Relaxed structures from a DFT study of the etch step (*N)3Si(NH2) + H2O(g) → (*N)2Si(NH2)(OH) + *NH (H2O breaking the Si-N back bond) on amorphous Si3N4 with 4.3 NH2 and 4.3 NH per nm²

They can include metastable forms, forms that only their symmetry keeps from distorting, and reference structures, such as a clean host or a free molecule. Many lattices were held, and may come from another functional. Learned potentials proposed many of the starting structures, and made any amorphous part.

A slab (30 H, 46 N, 1 O and 31 Si atoms), relaxed in r2SCAN+rVV10 with the first 39 atoms held:
108
Lattice="10.7284 0 0 0.5929 10.8538 0 0 0 22.5" pbc="T T F"
H 2.188 4.547 6
H 5.754 2.33 6.18
H 10.494 4.261 6.169
H 3.997 7.335 6.398
H 6.981 8.052 6.418
H 3.483 2.948 6.589
H 6.258 10.457 6.727
H 5.228 4.859 6.786
Si 1.007 4.577 6.898
H 1.956 8.568 7.009
H 10.335 1.802 7.179
N 3.734 6.919 7.282
Si 5.192 1.868 7.478
N 3.711 2.662 7.536
N 8.811 6.255 7.483
H 2.967 10.382 7.474
N 5.474 0.144 7.553
H 8.732 0.884 7.606
H 11.187 8.916 7.608
N 0.959 6.191 7.706
Si 7.428 7.49 7.714
N 8.138 0.096 7.828
Si 4.791 5.75 7.882
Si 2.231 7.385 7.867
N 10.335 8.554 8.019
N 1.193 3.546 8.275
Si 10.277 6.88 8.401
N 3.258 10.443 8.433
Si 10.619 2.415 8.501
N 6.178 6.616 8.522
Si 6.697 0.455 8.707
N 6.376 2.136 8.839
Si 2.889 3.427 8.774
Si 9.291 9.658 8.783
Si 8.696 4.95 8.914
N 7.897 8.588 8.904
N 9.094 3.269 8.985
N 3.942 4.813 9.137
N 2.371 7.853 9.543
Si 2.262 0.795 9.618
N 0.541 1.141 9.562
Si 3.486 9.262 9.628
Si 7.5 3.026 9.843
N 9.797 5.966 9.784
N 7.277 4.739 9.898
N 3.076 2.261 9.999
N 4.979 8.625 10.001
Si 6.638 8.913 10.039
Si 6.425 6.199 10.218
N 7.097 10.529 10.338
N 9.644 10.54 10.312
Si 3.926 5.09 10.825
N 3.425 10.556 10.808
Si 10.528 0.281 10.903
Si 1.967 7.059 11.101
N 7.038 7.588 11.1
N 5.011 6.285 11.249
N 2.302 5.337 11.282
Si 10.024 5.744 11.441
N 7.796 2.446 11.464
Si 8.42 10.35 11.497
Si 3.656 2.452 11.623
N 4.649 3.787 11.59
Si 4.698 7.945 11.616
N 0.958 9.68 11.597
N 10.514 4.117 11.809
N 11.108 7.045 11.752
N 3.028 7.987 12.146
N 4.735 1.267 12.244
N 10.495 1.353 12.283
Si 9.446 2.764 12.292
Si 4.367 10.706 12.27
Si 1.436 4.247 12.38
Si 10.632 8.569 12.39
N 8.959 8.871 12.351
Si 6.444 1.781 12.541
H 5.111 4 12.473
N 8.723 6.03 12.515
Si 7.919 7.52 12.547
N 2.234 2.717 12.588
N 5.261 9.279 12.587
Si 2.139 9.369 12.822
N 7.367 0.38 12.909
H 8.558 5.325 13.226
Si 1.298 1.421 13.292
N 2.929 10.822 13.311
H 5.694 9.093 13.488
H 7.653 10.597 13.638
N 6.204 2.904 13.811
N 9.046 3.226 13.923
N 0.848 8.797 13.865
N 1.326 4.876 14
H 0.917 5.802 14.064
N 7.075 7.676 14.052
H 7.019 3.374 14.189
H 9.853 3.691 14.333
H 8.866 0.213 14.36
H 6.547 6.878 14.385
H 8.814 2.453 14.541
H 5.499 2.688 14.502
H 2.201 4.878 14.514
H 0.984 8.076 14.563
H 7.643 8.036 14.81
N 0.952 1.826 14.903
H 10.515 10.106 14.866
H 0.955 2.81 15.135
O 9.872 10.771 15.188
H 0.205 1.321 15.37

A slab (30 H, 46 N, 1 O and 31 Si atoms), relaxed in r2SCAN+rVV10 with the first 39 atoms held:
108
Lattice="10.7284 0 0 0.5929 10.8538 0 0 0 22.5" pbc="T T F"
H 2.188 4.547 6
H 5.754 2.33 6.18
H 10.494 4.261 6.169
H 3.997 7.335 6.398
H 6.981 8.052 6.418
H 3.483 2.948 6.589
H 6.258 10.457 6.727
H 5.228 4.859 6.786
Si 1.007 4.577 6.898
H 1.956 8.568 7.009
H 10.335 1.802 7.179
N 3.734 6.919 7.282
Si 5.192 1.868 7.478
N 3.711 2.662 7.536
N 8.811 6.255 7.483
H 2.967 10.382 7.474
N 5.474 0.144 7.553
H 8.732 0.884 7.606
H 11.187 8.916 7.608
N 0.959 6.191 7.706
Si 7.428 7.49 7.714
N 8.138 0.096 7.828
Si 4.791 5.75 7.882
Si 2.231 7.385 7.867
N 10.335 8.554 8.019
N 1.193 3.546 8.275
Si 10.277 6.88 8.401
N 3.258 10.443 8.433
Si 10.619 2.415 8.501
N 6.178 6.616 8.522
Si 6.697 0.455 8.707
N 6.376 2.136 8.839
Si 2.889 3.427 8.774
Si 9.291 9.658 8.783
Si 8.696 4.95 8.914
N 7.897 8.588 8.904
N 9.094 3.269 8.985
N 3.942 4.813 9.137
N 2.371 7.853 9.543
Si 2.257 0.791 9.617
N 0.536 1.134 9.559
Si 3.488 9.261 9.629
Si 7.497 3.029 9.839
N 9.805 5.957 9.786
N 7.273 4.74 9.89
N 3.068 2.26 9.997
N 4.981 8.624 10
Si 6.64 8.916 10.041
Si 6.426 6.2 10.216
N 7.097 10.531 10.343
N 9.639 10.518 10.316
Si 3.922 5.1 10.823
N 3.429 10.559 10.809
Si 10.521 0.264 10.894
Si 1.961 7.075 11.1
N 7.042 7.587 11.098
N 2.299 5.352 11.277
N 5.014 6.286 11.25
Si 10.039 5.742 11.449
N 7.795 2.458 11.455
Si 8.417 10.34 11.513
Si 3.659 2.445 11.61
N 4.63 3.792 11.592
Si 4.699 7.946 11.618
N 0.963 9.678 11.603
N 10.536 4.111 11.834
N 11.106 7.058 11.753
N 3.031 7.994 12.145
N 4.737 1.273 12.25
N 10.483 1.353 12.264
Si 9.43 2.77 12.278
Si 4.376 10.707 12.268
Si 1.465 4.269 12.388
Si 10.631 8.579 12.418
N 8.954 8.864 12.377
H 5.106 4.006 12.465
N 8.725 6.015 12.508
Si 7.92 7.503 12.545
Si 6.45 1.787 12.559
N 2.232 2.7 12.591
N 5.26 9.279 12.59
Si 2.139 9.37 12.837
N 7.377 0.391 12.898
Si 1.259 1.398 13.227
H 8.616 5.326 13.247
N 2.934 10.835 13.313
H 5.755 9.111 13.461
H 7.867 10.686 13.733
N 6.229 2.896 13.825
N 9.014 3.201 13.91
H 1.405 6.021 13.935
N 0.851 8.821 13.871
N 1.598 5.025 13.952
N 7.038 7.624 14.035
H 6.95 3.551 14.085
H 6.457 6.833 14.289
H 8.484 2.484 14.397
H 3.296 2.859 14.355
H 5.4 2.937 14.41
H 9.881 3.3 14.435
H 0.939 8.183 14.649
H 1.054 4.59 14.69
N 0.79 1.888 14.816
H 7.606 7.876 14.835
H 3.225 4.161 15.046
O 3.612 3.277 15.176
H 0.109 1.277 15.253
H 1.577 2.005 15.449

A slab (30 H, 46 N, 1 O and 31 Si atoms), relaxed in r2SCAN+rVV10 with the first 39 atoms held:
108
Lattice="10.7284 0 0 0.5929 10.8538 0 0 0 22.5" pbc="T T F"
H 2.188 4.547 6
H 5.754 2.33 6.18
H 10.494 4.261 6.169
H 3.997 7.335 6.398
H 6.981 8.052 6.418
H 3.483 2.948 6.589
H 6.258 10.457 6.727
H 5.228 4.859 6.786
Si 1.007 4.577 6.898
H 1.956 8.568 7.009
H 10.335 1.802 7.179
N 3.734 6.919 7.282
Si 5.192 1.868 7.478
N 3.711 2.662 7.536
N 8.811 6.255 7.483
H 2.967 10.382 7.474
N 5.474 0.144 7.553
H 8.732 0.884 7.606
H 11.187 8.916 7.608
N 0.959 6.191 7.706
Si 7.428 7.49 7.714
N 8.138 0.096 7.828
Si 4.791 5.75 7.882
Si 2.231 7.385 7.867
N 10.335 8.554 8.019
N 1.193 3.546 8.275
Si 10.277 6.88 8.401
N 3.258 10.443 8.433
Si 10.619 2.415 8.501
N 6.178 6.616 8.522
Si 6.697 0.455 8.707
N 6.376 2.136 8.839
Si 2.889 3.427 8.774
Si 9.291 9.658 8.783
Si 8.696 4.95 8.914
N 7.897 8.588 8.904
N 9.094 3.269 8.985
N 3.942 4.813 9.137
N 2.371 7.853 9.543
Si 2.26 0.794 9.617
N 0.539 1.141 9.565
Si 3.485 9.261 9.629
Si 7.498 3.027 9.841
N 9.801 5.962 9.788
N 7.274 4.739 9.894
N 3.081 2.256 9.991
N 4.978 8.626 10
Si 6.637 8.912 10.038
Si 6.423 6.198 10.218
N 7.095 10.528 10.338
N 9.64 10.536 10.314
Si 3.919 5.096 10.824
N 3.421 10.556 10.81
Si 10.52 0.281 10.901
Si 1.964 7.064 11.098
N 7.039 7.587 11.098
N 5.01 6.286 11.248
N 2.291 5.345 11.263
N 7.791 2.451 11.463
Si 10.034 5.74 11.45
Si 8.415 10.348 11.499
Si 3.65 2.449 11.616
N 4.633 3.79 11.591
Si 4.695 7.945 11.616
N 0.957 9.689 11.608
N 10.529 4.115 11.832
N 11.109 7.053 11.752
N 3.026 7.993 12.143
N 4.735 1.268 12.238
N 10.472 1.355 12.282
Si 9.435 2.78 12.289
Si 4.37 10.706 12.266
Si 1.47 4.261 12.396
Si 10.631 8.572 12.396
N 8.957 8.872 12.358
Si 6.438 1.785 12.538
H 5.077 4.014 12.479
N 8.724 6.026 12.513
Si 7.92 7.514 12.545
N 2.22 2.693 12.566
N 5.26 9.278 12.587
Si 2.141 9.371 12.828
N 7.357 0.381 12.909
Si 1.269 1.412 13.246
H 8.601 5.338 13.25
N 2.935 10.83 13.318
H 5.719 9.096 13.476
H 7.622 10.593 13.625
N 6.188 2.894 13.813
N 9.009 3.212 13.92
N 0.848 8.802 13.872
N 1.619 4.974 13.953
N 7.059 7.671 14.042
H 1.299 5.924 14.072
H 6.942 3.456 14.181
H 6.468 6.898 14.329
H 8.815 0.2 14.354
H 5.413 2.763 14.445
H 9.864 3.455 14.416
H 8.597 2.454 14.457
H 0.979 8.082 14.572
H 1.366 4.394 14.744
N 0.796 1.871 14.834
H 7.636 7.952 14.827
H 10.493 10.113 14.848
H 10.739 1.324 15.196
O 9.855 10.783 15.174
H 1.558 1.818 15.502

A slab (30 H, 46 N, 1 O and 31 Si atoms), relaxed in r2SCAN+rVV10 with the first 39 atoms held:
108
Lattice="10.7284 0 0 0.5929 10.8538 0 0 0 22.5" pbc="T T F"
H 2.188 4.547 6
H 5.754 2.33 6.18
H 10.494 4.261 6.169
H 3.997 7.335 6.398
H 6.981 8.052 6.418
H 3.483 2.948 6.589
H 6.258 10.457 6.727
H 5.228 4.859 6.786
Si 1.007 4.577 6.898
H 1.956 8.568 7.009
H 10.335 1.802 7.179
N 3.734 6.919 7.282
Si 5.192 1.868 7.478
N 3.711 2.662 7.536
N 8.811 6.255 7.483
H 2.967 10.382 7.474
N 5.474 0.144 7.553
H 8.732 0.884 7.606
H 11.187 8.916 7.608
N 0.959 6.191 7.706
Si 7.428 7.49 7.714
N 8.138 0.096 7.828
Si 4.791 5.75 7.882
Si 2.231 7.385 7.867
N 10.335 8.554 8.019
N 1.193 3.546 8.275
Si 10.277 6.88 8.401
N 3.258 10.443 8.433
Si 10.619 2.415 8.501
N 6.178 6.616 8.522
Si 6.697 0.455 8.707
N 6.376 2.136 8.839
Si 2.889 3.427 8.774
Si 9.291 9.658 8.783
Si 8.696 4.95 8.914
N 7.897 8.588 8.904
N 9.094 3.269 8.985
N 3.942 4.813 9.137
N 2.371 7.853 9.543
Si 2.254 0.783 9.637
N 0.537 1.137 9.555
Si 3.503 9.254 9.622
Si 7.461 3.052 9.827
N 9.81 5.974 9.79
N 7.274 4.754 9.869
N 3.043 2.269 10.012
N 5.002 8.62 9.983
Si 6.665 8.913 10.055
Si 6.444 6.208 10.208
N 9.661 10.431 10.302
N 7.119 10.535 10.345
Si 3.928 5.089 10.833
N 3.447 10.544 10.829
Si 10.483 0.305 10.87
Si 1.992 7.067 11.132
N 7.108 7.565 11.08
N 5.031 6.28 11.242
N 2.312 5.327 11.348
Si 10.075 5.796 11.449
N 7.677 2.576 11.467
Si 8.443 10.344 11.522
Si 3.672 2.438 11.608
N 4.652 3.783 11.583
Si 4.719 7.932 11.59
N 1.002 9.831 11.721
N 10.521 4.147 11.813
N 0.407 7.128 11.765
N 10.123 1.417 12.095
N 3.067 8.02 12.147
N 4.792 1.267 12.165
Si 9.308 2.891 12.237
Si 4.531 10.657 12.203
Si 1.427 4.168 12.428
N 8.994 8.891 12.437
Si 6.447 1.811 12.547
H 5.105 3.991 12.472
N 8.785 6.051 12.54
Si 10.691 8.65 12.469
N 5.428 9.23 12.489
Si 7.953 7.523 12.552
N 2.288 2.644 12.673
N 7.375 0.417 12.88
Si 2.243 9.441 12.856
H 10.438 1.124 13.014
H 8.627 5.346 13.252
H 5.765 9.053 13.433
N 3.282 10.705 13.447
H 7.919 10.744 13.74
N 6.139 2.845 13.873
N 9.024 3.264 13.913
N 0.957 8.877 13.923
Si 2.214 1.442 13.954
N 7.04 7.592 14.037
N 1.288 4.773 14.052
H 0.703 5.598 14.143
H 6.455 6.782 14.222
H 6.866 3.397 14.304
H 9.901 3.535 14.355
H 8.645 2.492 14.452
H 5.347 2.615 14.467
H 2.169 4.968 14.516
O 0.703 1.263 14.611
H 1.105 8.14 14.602
H 0.478 0.333 14.775
H 7.62 7.752 14.853
N 3.343 1.964 15.159
H 3.121 2.87 15.557
H 3.47 1.309 15.923

A slab (30 H, 46 N, 1 O and 31 Si atoms), relaxed in r2SCAN+rVV10 with the first 39 atoms held:
108
Lattice="10.7284 0 0 0.5929 10.8538 0 0 0 22.5" pbc="T T F"
H 2.188 4.547 6
H 5.754 2.33 6.18
H 10.494 4.261 6.169
H 3.997 7.335 6.398
H 6.981 8.052 6.418
H 3.483 2.948 6.589
H 6.258 10.457 6.727
H 5.228 4.859 6.786
Si 1.007 4.577 6.898
H 1.956 8.568 7.009
H 10.335 1.802 7.179
N 3.734 6.919 7.282
Si 5.192 1.868 7.478
N 3.711 2.662 7.536
N 8.811 6.255 7.483
H 2.967 10.382 7.474
N 5.474 0.144 7.553
H 8.732 0.884 7.606
H 11.187 8.916 7.608
N 0.959 6.191 7.706
Si 7.428 7.49 7.714
N 8.138 0.096 7.828
Si 4.791 5.75 7.882
Si 2.231 7.385 7.867
N 10.335 8.554 8.019
N 1.193 3.546 8.275
Si 10.277 6.88 8.401
N 3.258 10.443 8.433
Si 10.619 2.415 8.501
N 6.178 6.616 8.522
Si 6.697 0.455 8.707
N 6.376 2.136 8.839
Si 2.889 3.427 8.774
Si 9.291 9.658 8.783
Si 8.696 4.95 8.914
N 7.897 8.588 8.904
N 9.094 3.269 8.985
N 3.942 4.813 9.137
N 2.371 7.853 9.543
Si 2.253 0.785 9.639
N 0.536 1.143 9.57
Si 3.5 9.256 9.627
Si 7.465 3.051 9.827
N 9.812 5.967 9.785
N 7.276 4.754 9.874
N 3.049 2.268 10.007
N 5 8.624 9.988
Si 6.663 8.914 10.054
Si 6.442 6.209 10.208
N 9.669 10.43 10.302
N 7.125 10.533 10.346
Si 3.94 5.088 10.832
N 3.442 10.549 10.831
Si 10.494 0.291 10.885
Si 1.998 7.071 11.135
N 7.104 7.567 11.08
N 5.031 6.286 11.246
N 2.328 5.327 11.361
Si 10.08 5.781 11.439
N 7.699 2.559 11.461
N 4.699 3.779 11.548
Si 8.451 10.33 11.518
Si 3.707 2.442 11.59
Si 4.714 7.938 11.597
N 0.996 9.81 11.734
N 10.532 4.128 11.798
N 0.408 7.107 11.753
N 10.162 1.399 12.13
N 4.8 1.257 12.161
Si 9.331 2.87 12.233
N 3.065 8.027 12.154
Si 4.509 10.661 12.213
H 5.137 3.984 12.446
Si 1.443 4.162 12.414
N 8.996 8.876 12.43
Si 6.462 1.796 12.54
N 8.796 6.047 12.536
Si 7.953 7.515 12.547
Si 10.691 8.621 12.475
N 5.414 9.238 12.503
N 2.347 2.676 12.669
N 7.398 0.409 12.879
Si 2.217 9.437 12.898
H 10.355 1.019 13.052
H 8.565 5.315 13.199
H 5.762 9.061 13.442
N 3.247 10.727 13.456
H 7.937 10.733 13.736
N 6.151 2.837 13.858
N 9.026 3.279 13.9
N 0.947 8.809 13.919
Si 2.266 1.485 13.96
N 7.04 7.58 14.031
N 1.249 4.737 14.057
H 0.698 5.589 14.123
H 6.441 6.782 14.213
H 6.874 3.394 14.286
H 9.805 3.766 14.334
H 8.681 2.547 14.509
H 5.358 2.596 14.451
H 2.122 4.908 14.546
H 1.09 8.087 14.613
O 0.781 1.445 14.67
H 0.413 2.326 14.808
H 7.617 7.738 14.849
N 3.473 1.928 15.132
H 3.293 2.812 15.595
H 3.608 1.225 15.851

A slab (30 H, 46 N, 1 O and 31 Si atoms), relaxed in r2SCAN+rVV10 with the first 39 atoms held:
108
Lattice="10.7284 0 0 0.5929 10.8538 0 0 0 22.5" pbc="T T F"
H 2.188 4.547 6
H 5.754 2.33 6.18
H 10.494 4.261 6.169
H 3.997 7.335 6.398
H 6.981 8.052 6.418
H 3.483 2.948 6.589
H 6.258 10.457 6.727
H 5.228 4.859 6.786
Si 1.007 4.577 6.898
H 1.956 8.568 7.009
H 10.335 1.802 7.179
N 3.734 6.919 7.282
Si 5.192 1.868 7.478
N 3.711 2.662 7.536
N 8.811 6.255 7.483
H 2.967 10.382 7.474
N 5.474 0.144 7.553
H 8.732 0.884 7.606
H 11.187 8.916 7.608
N 0.959 6.191 7.706
Si 7.428 7.49 7.714
N 8.138 0.096 7.828
Si 4.791 5.75 7.882
Si 2.231 7.385 7.867
N 10.335 8.554 8.019
N 1.193 3.546 8.275
Si 10.277 6.88 8.401
N 3.258 10.443 8.433
Si 10.619 2.415 8.501
N 6.178 6.616 8.522
Si 6.697 0.455 8.707
N 6.376 2.136 8.839
Si 2.889 3.427 8.774
Si 9.291 9.658 8.783
Si 8.696 4.95 8.914
N 7.897 8.588 8.904
N 9.094 3.269 8.985
N 3.942 4.813 9.137
N 2.371 7.853 9.543
Si 2.252 0.783 9.636
N 0.536 1.137 9.558
Si 3.502 9.255 9.624
Si 7.462 3.052 9.824
N 9.812 5.972 9.793
N 7.272 4.753 9.866
N 3.046 2.266 10.005
N 5 8.621 9.984
Si 6.664 8.913 10.054
Si 6.443 6.207 10.208
N 9.661 10.428 10.303
N 7.118 10.534 10.344
Si 3.923 5.093 10.833
N 3.444 10.545 10.831
Si 10.482 0.301 10.872
Si 1.988 7.074 11.129
N 7.106 7.566 11.078
N 5.03 6.28 11.24
N 2.302 5.336 11.331
N 7.679 2.575 11.463
Si 10.077 5.791 11.454
Si 8.441 10.342 11.522
Si 3.66 2.432 11.605
N 4.629 3.786 11.598
Si 4.718 7.931 11.591
N 1 9.826 11.722
N 10.533 4.143 11.822
N 0.407 7.125 11.779
N 10.117 1.409 12.1
N 3.065 8.022 12.146
N 4.788 1.267 12.163
Si 9.314 2.892 12.229
Si 4.529 10.656 12.204
Si 1.457 4.18 12.425
N 8.99 8.889 12.44
Si 6.445 1.812 12.541
H 5.069 3.995 12.493
N 8.772 6.042 12.527
Si 10.687 8.65 12.476
N 5.427 9.23 12.491
N 2.255 2.615 12.644
Si 7.949 7.519 12.55
N 7.372 0.418 12.878
Si 2.242 9.441 12.859
H 10.421 1.11 13.019
H 8.636 5.356 13.262
H 5.754 9.052 13.439
N 3.282 10.702 13.452
H 7.895 10.737 13.732
Si 2.215 1.441 13.947
N 6.143 2.845 13.868
N 9.008 3.257 13.906
N 0.952 8.891 13.928
N 1.564 4.882 14.009
N 7.039 7.585 14.035
H 1.211 5.827 14.1
H 6.455 6.777 14.228
H 6.872 3.399 14.291
H 8.651 2.476 14.447
H 9.859 3.573 14.359
H 5.373 2.591 14.479
O 0.72 1.255 14.643
H 1.091 8.181 14.637
H 0.463 0.324 14.752
H 1.278 4.33 14.808
H 7.608 7.77 14.853
N 3.315 2.072 15.115
H 3.31 3.083 15.193
H 3.33 1.649 16.034

A slab (30 H, 46 N, 1 O and 31 Si atoms), relaxed in r2SCAN+rVV10 with the first 39 atoms held:
108
Lattice="10.7284 0 0 0.5929 10.8538 0 0 0 22.5" pbc="T T F"
H 2.188 4.547 6
H 5.754 2.33 6.18
H 10.494 4.26 6.169
H 3.997 7.335 6.398
H 6.981 8.052 6.418
H 3.483 2.948 6.589
H 6.258 10.457 6.727
H 5.228 4.858 6.786
Si 1.007 4.578 6.898
H 1.956 8.568 7.009
H 10.335 1.802 7.178
N 3.734 6.919 7.282
Si 5.192 1.868 7.478
N 3.711 2.662 7.536
N 8.811 6.255 7.483
H 2.967 10.382 7.474
N 5.474 0.144 7.553
H 8.732 0.884 7.606
H 11.187 8.916 7.608
N 0.959 6.191 7.706
Si 7.428 7.49 7.714
N 8.138 0.096 7.828
Si 4.791 5.75 7.882
Si 2.231 7.385 7.867
N 10.335 8.554 8.019
N 1.193 3.546 8.276
Si 10.277 6.88 8.401
N 3.258 10.443 8.433
Si 10.619 2.415 8.501
N 6.178 6.616 8.522
Si 6.696 0.455 8.708
N 6.376 2.136 8.84
Si 2.89 3.427 8.774
Si 9.291 9.658 8.783
Si 8.696 4.95 8.914
N 7.897 8.588 8.904
N 9.094 3.269 8.985
N 3.942 4.813 9.137
N 2.371 7.853 9.543
Si 2.253 0.783 9.637
N 0.537 1.136 9.555
Si 3.503 9.254 9.622
Si 7.461 3.052 9.827
N 9.81 5.973 9.79
N 7.273 4.754 9.867
N 3.043 2.269 10.012
N 5.002 8.62 9.984
Si 6.666 8.913 10.055
Si 6.445 6.208 10.208
N 9.661 10.43 10.302
N 7.119 10.534 10.346
Si 3.928 5.09 10.832
N 3.447 10.545 10.829
Si 10.482 0.305 10.87
Si 1.992 7.067 11.132
N 7.109 7.565 11.08
N 5.032 6.28 11.241
N 2.312 5.327 11.347
Si 10.074 5.796 11.448
N 7.676 2.577 11.468
Si 8.443 10.344 11.523
Si 3.673 2.438 11.607
N 4.653 3.784 11.583
Si 4.72 7.932 11.591
N 1.002 9.831 11.723
N 10.522 4.147 11.815
N 0.406 7.128 11.766
N 10.121 1.416 12.095
N 3.067 8.02 12.147
N 4.791 1.267 12.165
Si 9.307 2.891 12.238
Si 4.531 10.657 12.202
Si 1.428 4.168 12.428
N 8.994 8.892 12.438
Si 6.446 1.812 12.547
H 5.105 3.992 12.472
N 8.78 6.047 12.534
Si 10.691 8.65 12.47
N 5.428 9.23 12.49
Si 7.954 7.523 12.552
N 2.289 2.645 12.673
N 7.373 0.417 12.879
Si 2.243 9.441 12.857
H 10.447 1.129 13.013
H 8.637 5.349 13.257
H 5.756 9.051 13.437
N 3.283 10.705 13.447
H 7.922 10.748 13.742
N 6.139 2.845 13.874
N 9.023 3.265 13.914
N 0.957 8.876 13.924
Si 2.217 1.442 13.954
N 7.05 7.593 14.042
N 1.293 4.774 14.053
H 0.711 5.601 14.143
H 6.863 3.4 14.303
H 6.506 6.765 14.26
H 9.901 3.531 14.357
H 8.639 2.495 14.452
H 5.344 2.618 14.466
H 2.175 4.964 14.516
O 0.704 1.27 14.609
H 1.107 8.137 14.601
H 0.478 0.342 14.782
H 7.622 7.817 14.848
N 3.348 1.961 15.159
H 3.12 2.859 15.571
H 3.485 1.296 15.912
